Relaxed crystal structures

MgZr3N (Pm-3m), relaxed in r2SCAN:
{"group": "Pm-3m", "cell": {"a": 4.518}, "sites": [["Mg", "1a", 0, 0, 0], ["Zr", "3c", 0, 0.5, 0.5], ["N", "1b", 0.5, 0.5, 0.5]]}

MgZr8 (I4/mmm), relaxed in r2SCAN:
{"group": "I4/mmm", "cell": {"a": 9.779, "c": 4.36}, "sites": [["Mg", "2a", 0, 0, 0], ["Zr", "8h", 0.3305, 0.3305, 0], ["Zr", "8i", 0.3352, 0, 0]]}

MgZr8 (Cmcm), relaxed in r2SCAN:
{"group": "Cmcm", "cell": {"a": 9.699, "b": 16.627, "c": 5.181}, "sites": [["Mg", "4c", 0, 0.1063, 0.25], ["Zr", "4c", 0, 0.4438, 0.25], ["Zr", "4c", 0, 0.781, 0.25], ["Zr", "8g", 0.3343, 0.1131, 0.25], ["Zr", "8g", 0.3296, 0.4409, 0.25], ["Zr", "8g", 0.335, 0.7744, 0.25]]}

MgZr3C2 (P63/mmc), relaxed in r2SCAN:
{"group": "P6_3/mmc", "cell": {"a": 3.344, "c": 21.312}, "sites": [["Mg", "2b", 0, 0, 0.25], ["Zr", "2a", 0, 0, 0], ["Zr", "4f", "1/3", "2/3", 0.121], ["C", "4f", "1/3", "2/3", 0.5667]]}

Mg2HfZr2 (I4/mmm), relaxed in r2SCAN:
{"group": "I4/mmm", "cell": {"a": 3.174, "c": 22.532}, "sites": [["Mg", "4e", 0, 0, 0.2014], ["Hf", "2a", 0, 0, 0], ["Zr", "4e", 0, 0, 0.402]]}

MgZr2Ga2 (P4/mbm), relaxed in r2SCAN:
{"group": "P4/mbm", "cell": {"a": 7.091, "c": 3.837}, "sites": [["Mg", "2a", 0, 0, 0], ["Zr", "4h", 0.1773, 0.6773, 0.5], ["Ga", "4g", 0.3768, 0.8768, 0]]}
